Relaxed point defects in HfScN (R3m)

Each is one defect in a periodic cell, named by the atoms that it adds and removes. Nearby atoms may have rearranged, and its site needn't be the most stable one. Unless it was free, the lattice is the bulk crystal's, which may come from another functional.

O in place of one N atom (Hf27N26OSc27, net moment 4.2 μB), relaxed in r2SCAN:
81
Lattice="-3.1917 3.6855 15.5459 -7.9792 -4.6068 15.5459 -1.5958 -0.9214 31.0918" pbc="T T T"
N -1.582 -0.913 6.502
Hf -3.189 -1.841 10.489
Hf -1.591 0.922 10.49
Hf -4.784 -2.762 12.97
Hf -3.19 0 12.969
Hf -7.976 -4.605 15.546
Hf -6.377 -1.84 15.539
Hf -3.188 -1.841 15.545
Hf -4.784 0.919 15.538
Hf -1.594 0.919 15.538
N -6.387 -3.688 16.839
N -4.785 -0.919 16.826
N -1.592 -0.919 16.827
N -3.188 1.852 16.839
Sc -4.785 -2.762 18.137
Sc -3.188 0.002 18.137
O -7.977 -4.605 19.448
N -6.387 -1.853 19.449
N -3.188 -1.841 19.449
N -4.778 0.935 19.449
Sc -6.35 -3.666 20.716
Sc -4.783 -0.919 20.69
Sc -1.593 -0.92 20.69
Sc -3.189 1.81 20.718
N -7.976 -2.774 22.048
N -4.793 -2.767 22.051
N -6.38 0.001 22.066
N -3.189 0.011 22.05
Sc -7.975 -4.605 23.245
Sc -6.38 -1.836 23.254
Sc -3.188 -1.84 23.25
Sc -4.79 0.922 23.255
Hf -6.382 -3.684 26.037
Hf -7.976 -0.919 26.038
Hf -4.785 -0.919 26.034
Hf -1.592 -0.919 26.034
Hf -3.189 1.846 26.036
Hf -7.976 -4.605 28.514
Hf -9.574 -1.841 28.513
Hf -6.381 -1.843 28.514
Hf -3.189 -1.841 28.512
Hf -4.787 0.923 28.515
Hf -6.38 -3.684 31.088
Hf -7.973 -0.917 31.084
Hf -4.788 -0.917 31.084
Hf -3.193 1.846 31.084
N -7.98 -2.76 32.381
N -4.781 -2.76 32.381
N -6.38 0.001 32.372
N -3.182 -0.002 32.385
Sc -7.975 -4.604 33.682
Sc -9.545 -1.857 33.66
Sc -3.216 -1.857 33.659
Sc -6.38 -1.842 33.681
Sc -4.784 0.923 33.683
N -9.579 -3.671 34.994
N -6.38 -3.684 34.996
N -7.99 -0.92 34.995
N -4.77 -0.92 34.995
Sc -7.976 -2.762 36.237
Sc -4.784 -2.762 36.237
Sc -6.38 0.003 36.236
Sc -3.219 0.019 36.264
N -7.976 -4.605 37.612
N -9.582 -1.835 37.594
N -6.381 -1.84 37.612
N -4.776 0.918 37.596
Sc -9.567 -3.686 38.801
Sc -6.379 -3.683 38.794
Sc -7.972 -0.922 38.8
Sc -4.788 -0.924 38.801
Hf -7.976 -2.763 41.584
Hf -6.38 0.001 41.58
Hf -9.573 -3.686 44.059
Hf -7.978 -0.919 44.06
N -9.572 -1.845 47.927
Sc -9.572 -3.652 49.206
Sc -7.977 -0.919 49.227
N -11.16 -2.774 50.54
Sc -9.572 -1.84 51.783
Sc -11.167 -2.757 54.346
